Relaxed structures from a DFT study of a Si vacancy near the interface of pseudomorphic Si0.5Ge0.5 on Si(001)

They can include metastable forms and reference structures, such as a clean host or a free molecule. Learned potentials proposed many of the starting structures, and made any amorphous part.

A periodic cell (Ge60Si179, charge -1, net moment 1 μB), relaxed in r2SCAN:
239
Lattice="12.174 0 0 0 12.174 0 0 0 33.1968" pbc="T T T"
Ge 7.906 0.597 0.703
Si 11.587 1.819 0.687
Si 3.042 3.023 0.742
Si 6.672 4.267 0.684
Ge 10.342 5.473 0.679
Ge 1.831 6.672 0.727
Si 5.463 7.966 0.7
Ge 9.114 9.164 0.713
Ge 0.625 10.313 0.712
Si 4.265 11.573 0.737
Ge 0.022 0.023 2.123
Si 3.651 1.208 2.124
Ge 7.247 2.455 2.121
Ge 10.993 3.63 2.111
Si 2.413 4.818 2.122
Ge 6.072 6.111 2.065
Ge 9.782 7.319 2.14
Si 1.226 8.499 2.134
Si 4.891 9.764 2.108
Si 8.479 10.964 2.138
Si 1.861 0.615 3.526
Si 5.442 1.793 3.53
Ge 9.124 3.045 3.532
Si 0.624 4.259 3.528
Ge 4.228 5.477 3.511
Ge 7.896 6.732 3.538
Si 11.633 7.883 3.526
Ge 3.055 9.15 3.519
Si 6.681 10.365 3.522
Ge 10.317 11.559 3.52
Si 6.079 0 4.913
Si 0.022 6.068 4.894
Si 3.646 7.307 4.911
Si 7.285 8.566 4.908
Ge 10.992 9.703 4.916
Si 2.465 11.004 4.915
Ge 9.723 1.216 5.001
Ge 1.222 2.431 4.952
Ge 4.86 3.62 4.955
Ge 8.495 4.876 4.973
Si 7.85 0.619 6.339
Ge 1.841 6.662 6.318
Ge 5.471 7.909 6.3
Ge 9.122 9.094 6.333
Ge 0.644 10.417 6.344
Si 4.263 11.598 6.289
Si 11.574 1.822 6.383
Si 3.033 3.059 6.376
Si 6.685 4.221 6.362
Ge 10.395 5.483 6.352
Si 7.267 2.418 7.728
Si 10.993 3.636 7.734
Ge 1.2 8.519 7.747
Ge 4.848 9.78 7.714
Ge 8.549 10.99 7.734
Si 0.007 0.041 7.787
Ge 3.656 1.219 7.754
Si 2.459 4.856 7.757
Ge 6.082 6.055 7.757
Si 9.724 7.281 7.765
Ge 9.137 3.021 9.088
Si 7.925 6.69 9.123
Si 10.386 11.549 9.146
Si 1.814 0.625 9.166
Si 5.486 1.867 9.151
Ge 0.626 4.249 9.173
Si 4.243 5.455 9.154
Ge 11.527 7.9 9.198
Ge 3.027 9.154 9.189
Ge 6.698 10.372 9.159
Si 4.834 3.653 10.531
Ge 8.515 4.872 10.527
Si 2.391 11.002 10.541
Ge 6.106 0.066 10.584
Ge 9.75 1.185 10.554
Si 1.266 2.422 10.581
Si 0.036 6.08 10.595
Ge 3.666 7.272 10.595
Ge 7.318 8.49 10.56
Si 10.914 9.754 10.565
Ge 4.203 11.599 11.949
Si 7.95 0.623 12.001
Ge 11.613 1.801 11.99
Si 3.06 3.052 11.953
Ge 6.662 4.22 11.956
Ge 10.364 5.484 11.972
Si 1.832 6.649 11.994
Si 5.502 7.899 11.974
Si 9.116 9.187 11.958
Ge 0.579 10.373 11.956
Si 3.688 1.275 13.345
Ge 4.97 9.765 13.35
Si 7.277 2.402 13.372
Ge 10.931 3.631 13.438
Si 2.438 4.838 13.373
Ge 6.06 6.082 13.41
Ge 9.694 7.354 13.372
Ge 1.252 8.512 13.369
Si 8.515 10.969 13.354
Si 12.159 12.155 13.428
Ge 1.879 0.606 14.743
Ge 5.554 1.553 14.826
Si 9.032 3.044 14.782
Si 0.627 4.256 14.765
Si 4.238 5.395 14.8
Si 7.888 6.728 14.797
Ge 11.556 7.966 14.806
Ge 3.142 9.103 14.795
Si 10.309 11.566 14.758
Ge 6.651 10.735 14.862
Si 4.872 3.534 16.124
Ge 7.307 8.65 16.129
Ge 9.438 1.131 16.188
Ge 1.149 2.419 16.191
Si 8.475 4.881 16.153
Ge 0.012 6.07 16.185
Si 3.697 7.238 16.183
Si 11.016 9.83 16.188
Ge 2.742 11.042 16.23
Si 11.409 1.778 17.542
Si 6.652 4.235 17.518
Si 10.303 5.455 17.538
Si 5.502 7.924 17.547
Si 0.733 10.409 17.533
Si 7.411 0.424 17.569
Si 3.055 3.022 17.551
Si 1.869 6.699 17.561
Si 9.179 9.172 17.55
Si 4.761 11.735 17.599
Si 12.167 0.006 18.899
Si 3.705 1.219 18.927
Si 7.238 2.395 18.893
Si 10.913 3.632 18.902
Si 2.447 4.856 18.907
Si 6.089 6.079 18.892
Si 9.745 7.311 18.887
Si 1.243 8.544 18.892
Si 4.922 9.766 18.914
Si 8.468 10.955 18.921
Si 1.835 0.612 20.249
Si 0.597 4.249 20.244
Si 11.577 7.915 20.246
Si 5.461 1.872 20.334
Si 9.09 3.011 20.25
Si 4.266 5.485 20.272
Si 7.918 6.688 20.256
Si 3.062 9.163 20.254
Si 6.714 10.296 20.333
Si 10.328 11.569 20.251
Si 9.733 1.212 21.628
Si 1.221 2.437 21.617
Si 8.512 4.855 21.615
Si 0.002 6.083 21.61
Si 3.658 7.321 21.617
Si 10.944 9.735 21.61
Si 2.429 10.967 21.626
Si 6.087 12.171 21.637
Si 4.862 3.688 21.677
Si 7.315 8.48 21.671
Si 7.912 0.602 22.998
Si 11.566 1.827 22.981
Si 3.028 3.056 23.003
Si 6.702 4.274 23.012
Si 10.346 5.47 22.973
Si 1.827 6.7 22.976
Si 5.472 7.901 23.008
Si 9.143 9.116 23.004
Si 0.597 10.35 22.978
Si 4.256 11.571 22.993
Si 12.168 0 24.347
Si 10.957 3.653 24.346
Si 1.21 8.523 24.342
Si 3.646 1.223 24.354
Si 7.307 2.433 24.357
Si 2.425 4.881 24.358
Si 6.085 6.088 24.377
Si 9.747 7.29 24.357
Si 4.865 9.74 24.353
Si 8.523 10.949 24.356
Si 1.82 0.612 25.711
Si 5.476 1.827 25.713
Si 9.134 3.043 25.715
Si 0.601 4.27 25.717
Si 4.254 5.474 25.723
Si 7.918 6.697 25.724
Si 11.568 7.909 25.717
Si 3.036 9.13 25.708
Si 6.692 10.345 25.714
Si 10.346 11.565 25.716
Si 6.083 -0.001 27.073
Si 9.739 1.218 27.081
Si 1.214 2.44 27.073
Si 4.867 3.648 27.081
Si 8.522 4.865 27.082
Si 12.171 6.09 27.087
Si 3.644 7.305 27.074
Si 7.304 8.522 27.081
Si 10.954 9.739 27.078
Si 2.43 10.958 27.069
Si 7.907 0.609 28.437
Si 11.568 1.828 28.44
Si 3.041 3.043 28.44
Si 6.694 4.255 28.443
Si 10.344 5.478 28.446
Si 1.825 6.7 28.445
Si 5.472 7.907 28.433
Si 9.126 9.134 28.443
Si 0.609 10.352 28.434
Si 4.256 11.565 28.432
Si 0.01 0.004 29.801
Si 3.647 1.215 29.799
Si 7.297 2.428 29.808
Si 10.959 3.651 29.806
Si 2.438 4.873 29.803
Si 6.078 6.082 29.799
Si 9.728 7.304 29.803
Si 1.216 8.532 29.801
Si 4.866 9.735 29.788
Si 8.517 10.963 29.804
Si 1.835 0.605 31.175
Si 5.463 1.826 31.17
Si 9.129 3.037 31.162
Si 0.618 4.255 31.163
Si 4.259 5.479 31.175
Si 7.896 6.696 31.163
Si 11.559 7.919 31.152
Si 3.048 9.134 31.162
Si 6.682 10.349 31.155
Si 10.354 11.574 31.154
Si 9.764 1.221 32.526
Si 1.235 2.434 32.539
Si 4.846 3.647 32.544
Si 8.484 4.855 32.511
Si 0.004 6.091 32.495
Si 3.667 7.318 32.528
Si 7.276 8.524 32.519
Si 10.954 9.748 32.505
Si 2.471 10.958 32.536
Si 6.055 12.164 32.521

A periodic cell (Ge60Si179, charge -1, net moment 1 μB), relaxed in r2SCAN:
239
Lattice="12.174 0 0 0 12.174 0 0 0 33.1968" pbc="T T T"
Ge 7.902 0.6 0.706
Si 11.584 1.824 0.689
Si 3.04 3.03 0.745
Si 6.668 4.272 0.685
Ge 10.339 5.479 0.679
Ge 1.831 6.677 0.725
Si 5.462 7.969 0.699
Ge 9.111 9.167 0.714
Ge 0.623 10.317 0.713
Si 4.263 11.577 0.738
Ge 0.019 0.03 2.125
Si 3.647 1.216 2.125
Ge 7.242 2.461 2.123
Ge 10.988 3.637 2.112
Si 2.408 4.827 2.125
Ge 6.068 6.117 2.068
Ge 9.778 7.324 2.143
Si 1.224 8.505 2.135
Si 4.888 9.768 2.109
Si 8.475 10.969 2.14
Si 1.855 0.63 3.529
Si 5.434 1.807 3.533
Ge 9.116 3.061 3.534
Si 0.616 4.274 3.532
Ge 4.22 5.492 3.516
Ge 7.889 6.745 3.542
Si 11.627 7.896 3.529
Ge 3.05 9.162 3.522
Si 6.673 10.376 3.525
Ge 10.31 11.572 3.522
Si 6.07 0.014 4.914
Si 0.012 6.083 4.9
Si 3.636 7.322 4.92
Si 7.274 8.579 4.913
Ge 10.983 9.717 4.919
Si 2.457 11.019 4.916
Ge 9.715 1.234 5.001
Ge 1.215 2.448 4.956
Ge 4.85 3.637 4.96
Ge 8.485 4.891 4.98
Si 7.839 0.643 6.336
Ge 1.827 6.683 6.329
Ge 5.46 7.928 6.311
Ge 9.11 9.115 6.336
Ge 0.635 10.438 6.345
Si 4.251 11.619 6.292
Si 11.564 1.844 6.386
Si 3.022 3.084 6.385
Si 6.671 4.245 6.37
Ge 10.381 5.506 6.361
Si 7.25 2.439 7.728
Si 10.983 3.659 7.738
Ge 4.833 9.804 7.72
Ge 8.539 11.018 7.731
Si 12.171 0.063 7.789
Ge 3.642 1.241 7.757
Si 2.449 4.882 7.773
Ge 6.068 6.077 7.775
Si 9.704 7.307 7.775
Ge 1.181 8.545 7.755
Ge 9.12 3.046 9.082
Si 7.906 6.726 9.144
Si 10.373 11.576 9.146
Si 1.8 0.653 9.171
Si 5.468 1.895 9.156
Ge 0.612 4.279 9.185
Si 4.228 5.489 9.18
Ge 11.502 7.936 9.207
Ge 3.008 9.183 9.196
Ge 6.685 10.413 9.154
Ge 9.731 1.213 10.546
Si 4.816 3.674 10.547
Ge 8.508 4.894 10.527
Si 2.369 11.031 10.549
Ge 6.084 0.098 10.59
Si 1.249 2.447 10.59
Si 0.019 6.12 10.599
Ge 3.651 7.317 10.621
Ge 7.296 8.547 10.567
Si 10.883 9.79 10.581
Si 7.935 0.655 11.995
Ge 11.586 1.83 11.986
Si 3.039 3.074 11.974
Ge 6.651 4.26 11.956
Ge 10.354 5.513 11.976
Si 1.809 6.69 12.008
Si 5.482 7.992 11.996
Si 9.08 9.241 11.984
Ge 0.553 10.406 11.963
Ge 4.18 11.626 11.955
Si 12.111 0.01 13.428
Si 3.652 1.281 13.363
Si 7.302 2.445 13.362
Ge 10.956 3.668 13.444
Si 2.433 4.878 13.377
Ge 6.074 6.159 13.372
Ge 9.661 7.382 13.363
Ge 1.224 8.555 13.39
Ge 4.94 9.844 13.422
Si 8.45 11.021 13.393
Ge 1.818 0.624 14.745
Si 4.254 5.512 14.738
Ge 5.538 1.672 14.787
Si 9.052 3.112 14.774
Si 0.654 4.268 14.797
Si 7.86 6.791 14.809
Ge 11.514 7.972 14.796
Ge 3.092 9.153 14.847
Si 10.261 11.604 14.766
Ge 6.596 10.854 14.946
Si 4.954 3.691 16.034
Ge 7.194 8.7 16.136
Ge 9.502 1.232 16.191
Ge 1.239 2.434 16.235
Si 8.496 4.948 16.151
Ge 0.004 6.088 16.182
Si 3.648 7.27 16.189
Si 10.826 9.788 16.163
Ge 2.37 10.998 16.293
Si 3.273 2.997 17.472
Si 6.7 4.324 17.534
Si 10.316 5.489 17.547
Si 0.463 10.288 17.53
Si 7.532 0.741 17.644
Si 11.47 1.795 17.557
Si 1.863 6.648 17.567
Si 5.403 7.998 17.562
Si 9.04 9.194 17.558
Si 4.911 1.306 18.126
Si 3.55 11.668 18.289
Si 11.016 3.675 18.9
Si 2.556 4.792 18.878
Si 6.086 6.159 18.893
Si 9.712 7.34 18.891
Si 1.19 8.48 18.908
Si 8.363 11.028 18.889
Si 12.067 12.109 18.892
Si 7.476 2.61 19.021
Si 4.731 9.751 19.025
Si 1.909 0.328 20.044
Si 0.713 4.202 20.214
Si 5.649 1.873 20.28
Si 4.308 5.467 20.273
Si 7.915 6.709 20.27
Si 11.549 7.872 20.265
Si 6.629 10.329 20.304
Si 10.243 11.558 20.251
Si 9.28 3.13 20.35
Si 2.978 9.009 20.363
Si 1.353 2.286 21.451
Si 6.101 0.005 21.643
Si 9.755 1.214 21.642
Si 4.894 3.637 21.618
Si 0.03 6.025 21.601
Si 7.287 8.51 21.645
Si 10.919 9.721 21.607
Si 8.551 4.913 21.668
Si 3.64 7.215 21.685
Si 2.397 10.869 21.658
Si 11.664 1.764 22.904
Si 3.057 2.991 22.939
Si 7.928 0.598 23.007
Si 6.716 4.245 22.99
Si 10.389 5.472 23.005
Si 1.809 6.637 23.017
Si 5.472 7.884 23.006
Si 9.123 9.108 22.998
Si 0.564 10.312 23.003
Si 4.248 11.55 22.973
Si 3.657 1.196 24.342
Si 11.01 3.599 24.299
Si 2.428 4.801 24.34
Si 4.868 9.728 24.343
Si 7.318 2.422 24.358
Si 6.095 6.061 24.36
Si 9.763 7.292 24.365
Si 1.204 8.488 24.354
Si 8.534 10.941 24.36
Si 0.008 12.153 24.353
Si 1.834 0.593 25.711
Si 5.483 1.809 25.707
Si 9.171 3.015 25.687
Si 0.612 4.225 25.715
Si 4.258 5.441 25.699
Si 7.929 6.672 25.713
Si 11.57 7.902 25.739
Si 3.039 9.115 25.701
Si 6.697 10.331 25.708
Si 10.355 11.556 25.721
Si 9.746 1.204 27.083
Si 1.221 2.412 27.083
Si 4.874 3.63 27.074
Si 8.547 4.84 27.062
Si 0.004 6.062 27.078
Si 3.647 7.28 27.054
Si 7.309 8.503 27.068
Si 10.964 9.735 27.089
Si 2.44 10.941 27.07
Si 6.089 12.158 27.071
Si 7.91 0.6 28.436
Si 11.571 1.813 28.447
Si 3.048 3.032 28.439
Si 6.71 4.239 28.426
Si 10.353 5.462 28.443
Si 1.83 6.685 28.434
Si 5.475 7.89 28.418
Si 9.127 9.125 28.439
Si 0.618 10.347 28.441
Si 4.262 11.553 28.432
Si 3.652 1.206 29.8
Si 7.3 2.419 29.806
Si 10.963 3.64 29.808
Si 2.443 4.864 29.8
Si 6.088 6.069 29.786
Si 9.733 7.294 29.797
Si 1.222 8.52 29.796
Si 4.87 9.72 29.781
Si 8.519 10.953 29.803
Si 0.014 12.169 29.81
Si 11.561 7.915 31.148
Si 1.838 0.604 31.179
Si 5.465 1.824 31.171
Si 9.13 3.032 31.163
Si 0.622 4.252 31.163
Si 4.266 5.474 31.168
Si 7.899 6.692 31.157
Si 3.051 9.128 31.158
Si 6.682 10.343 31.153
Si 10.353 11.568 31.157
Si 9.763 1.218 32.528
Si 1.236 2.435 32.542
Si 4.845 3.646 32.544
Si 8.484 4.854 32.511
Si 0.005 6.091 32.493
Si 3.671 7.315 32.525
Si 7.277 8.521 32.517
Si 10.954 9.743 32.506
Si 2.472 10.954 32.535
Si 6.054 12.161 32.52

A periodic cell (Ge60Si179), relaxed in r2SCAN:
239
Lattice="12.174 0 0 0 12.174 0 0 0 33.1968" pbc="T T T"
Ge 7.906 0.597 0.703
Si 11.586 1.818 0.686
Si 3.043 3.022 0.741
Si 6.67 4.266 0.683
Ge 10.341 5.473 0.677
Ge 1.832 6.672 0.725
Si 5.464 7.965 0.699
Ge 9.114 9.164 0.712
Ge 0.625 10.313 0.71
Si 4.266 11.572 0.737
Ge 0.023 0.022 2.121
Si 3.651 1.208 2.122
Ge 7.246 2.454 2.118
Ge 10.992 3.629 2.107
Si 2.413 4.818 2.119
Ge 6.072 6.11 2.064
Ge 9.782 7.318 2.137
Si 1.227 8.499 2.131
Si 4.893 9.763 2.106
Si 8.479 10.964 2.136
Si 1.861 0.615 3.523
Si 5.441 1.793 3.527
Ge 9.122 3.046 3.526
Si 0.624 4.259 3.523
Ge 4.227 5.477 3.508
Ge 7.897 6.732 3.534
Si 11.633 7.883 3.521
Ge 3.057 9.149 3.515
Si 6.681 10.365 3.521
Ge 10.316 11.56 3.516
Si 6.079 0 4.91
Ge 1.222 2.432 4.946
Si 0.022 6.068 4.886
Si 3.645 7.307 4.909
Si 7.286 8.565 4.905
Ge 10.991 9.703 4.91
Si 2.466 11.002 4.909
Ge 9.721 1.218 4.993
Ge 4.859 3.622 4.95
Ge 8.496 4.877 4.97
Si 7.851 0.62 6.332
Ge 10.398 5.485 6.346
Ge 1.837 6.66 6.312
Ge 5.472 7.908 6.294
Ge 9.123 9.091 6.328
Ge 0.645 10.415 6.333
Si 4.262 11.599 6.284
Si 11.572 1.824 6.372
Si 3.032 3.061 6.371
Si 6.685 4.222 6.357
Ge 3.655 1.22 7.746
Si 7.268 2.42 7.72
Si 11.001 3.64 7.725
Ge 1.19 8.516 7.738
Ge 4.845 9.779 7.705
Ge 8.55 10.989 7.724
Si 0.007 0.041 7.767
Si 2.457 4.857 7.754
Ge 6.082 6.055 7.753
Si 9.725 7.28 7.763
Si 1.806 0.628 9.149
Si 5.487 1.868 9.142
Ge 9.142 3.029 9.072
Si 4.243 5.456 9.149
Si 7.924 6.689 9.12
Ge 6.697 10.371 9.146
Si 10.393 11.546 9.129
Ge 0.629 4.251 9.175
Ge 11.523 7.899 9.201
Ge 3.019 9.146 9.172
Ge 9.775 1.194 10.521
Si 4.836 3.651 10.525
Ge 8.522 4.872 10.523
Si 2.366 10.994 10.509
Ge 6.107 0.065 10.57
Si 1.271 2.418 10.579
Si 0.036 6.08 10.598
Ge 3.656 7.272 10.588
Ge 7.314 8.493 10.552
Si 10.907 9.76 10.565
Ge 6.661 4.231 11.945
Ge 4.18 11.586 11.899
Si 7.974 0.641 11.953
Ge 11.616 1.805 11.986
Si 3.07 3.046 11.951
Ge 10.362 5.491 11.976
Si 1.834 6.642 11.997
Si 5.5 7.887 11.959
Si 9.103 9.192 11.957
Ge 0.575 10.371 11.954
Si 3.669 1.232 13.325
Si 7.326 2.409 13.341
Ge 4.909 9.756 13.313
Si 8.535 11.015 13.334
Ge 10.938 3.637 13.436
Si 2.443 4.825 13.375
Ge 6.058 6.084 13.414
Ge 9.688 7.368 13.374
Ge 1.242 8.506 13.366
Si 12.159 12.156 13.422
Ge 5.597 1.489 14.726
Ge 6.603 10.777 14.74
Ge 1.876 0.585 14.752
Si 9.04 3.078 14.787
Si 0.632 4.252 14.77
Si 4.258 5.334 14.797
Si 7.866 6.791 14.793
Ge 11.55 7.97 14.811
Ge 3.129 9.07 14.802
Si 10.312 11.588 14.767
Si 4.905 3.45 16.143
Ge 9.45 1.16 16.2
Ge 1.156 2.412 16.193
Si 8.465 4.926 16.156
Ge 0.011 6.07 16.185
Si 3.705 7.195 16.186
Ge 7.271 8.736 16.152
Si 11.011 9.839 16.189
Ge 2.73 11.015 16.241
Si 6.664 4.229 17.524
Si 10.302 5.465 17.541
Si 0.723 10.403 17.545
Si 7.455 0.458 17.612
Si 11.42 1.785 17.555
Si 3.061 2.997 17.558
Si 1.868 6.689 17.564
Si 5.485 7.93 17.554
Si 9.173 9.201 17.557
Si 4.731 11.707 17.625
Si 12.168 0.006 18.911
Si 3.703 1.207 18.946
Si 7.252 2.414 18.925
Si 10.915 3.641 18.908
Si 2.455 4.848 18.907
Si 6.089 6.079 18.892
Si 9.735 7.32 18.886
Si 1.242 8.537 18.897
Si 4.91 9.754 18.942
Si 8.476 10.966 18.948
Si 0.603 4.248 20.246
Si 11.571 7.917 20.247
Si 1.832 0.607 20.266
Si 5.463 1.87 20.345
Si 9.106 3.018 20.273
Si 4.267 5.487 20.275
Si 7.917 6.686 20.259
Si 3.048 9.158 20.273
Si 6.712 10.297 20.344
Si 10.337 11.574 20.273
Si 9.738 1.214 21.646
Si 1.22 2.438 21.626
Si 8.515 4.86 21.627
Si 0.002 6.083 21.61
Si 3.655 7.317 21.628
Si 10.947 9.732 21.622
Si 2.425 10.964 21.643
Si 6.087 12.171 21.649
Si 4.863 3.69 21.682
Si 7.315 8.478 21.677
Si 7.914 0.602 23.008
Si 11.57 1.828 22.995
Si 3.029 3.058 23.009
Si 6.703 4.274 23.018
Si 10.351 5.472 22.981
Si 1.823 6.699 22.982
Si 5.472 7.9 23.014
Si 9.143 9.114 23.01
Si 0.595 10.347 22.993
Si 4.255 11.57 23.003
Si 12.168 0 24.358
Si 3.646 1.224 24.36
Si 7.307 2.434 24.363
Si 10.958 3.655 24.355
Si 2.423 4.881 24.364
Si 6.085 6.087 24.383
Si 9.75 7.29 24.364
Si 1.211 8.52 24.352
Si 4.866 9.739 24.359
Si 8.524 10.947 24.363
Si 1.821 0.612 25.718
Si 5.476 1.827 25.718
Si 9.134 3.043 25.721
Si 0.602 4.269 25.725
Si 4.253 5.474 25.727
Si 7.919 6.695 25.729
Si 11.568 7.909 25.726
Si 3.037 9.129 25.714
Si 6.693 10.343 25.72
Si 10.345 11.564 25.724
Si 9.739 1.217 27.086
Si 1.214 2.44 27.08
Si 4.867 3.648 27.085
Si 8.522 4.865 27.087
Si 12.172 6.089 27.093
Si 3.645 7.304 27.08
Si 7.305 8.521 27.085
Si 10.955 9.738 27.084
Si 2.432 10.958 27.074
Si 6.084 12.172 27.076
Si 7.906 0.608 28.441
Si 11.567 1.828 28.444
Si 3.041 3.043 28.444
Si 6.694 4.255 28.446
Si 1.826 6.7 28.45
Si 5.473 7.906 28.436
Si 9.126 9.133 28.447
Si 0.61 10.352 28.439
Si 4.257 11.564 28.436
Si 10.345 5.477 28.45
Si 0.01 0.003 29.804
Si 3.648 1.215 29.801
Si 7.297 2.427 29.81
Si 10.958 3.65 29.809
Si 2.439 4.872 29.806
Si 6.078 6.081 29.802
Si 9.728 7.303 29.806
Si 1.217 8.532 29.804
Si 4.867 9.734 29.79
Si 8.517 10.962 29.806
Si 1.835 0.605 31.176
Si 5.463 1.826 31.172
Si 9.128 3.036 31.163
Si 0.618 4.254 31.164
Si 4.259 5.479 31.177
Si 7.896 6.696 31.165
Si 11.559 7.919 31.154
Si 3.049 9.134 31.163
Si 6.683 10.349 31.157
Si 10.354 11.574 31.155
Si 9.764 1.22 32.526
Si 1.235 2.434 32.54
Si 4.845 3.646 32.544
Si 8.484 4.854 32.511
Si 0.005 6.091 32.494
Si 3.668 7.318 32.528
Si 7.277 8.524 32.519
Si 10.954 9.747 32.506
Si 2.472 10.958 32.536
Si 6.055 12.164 32.522
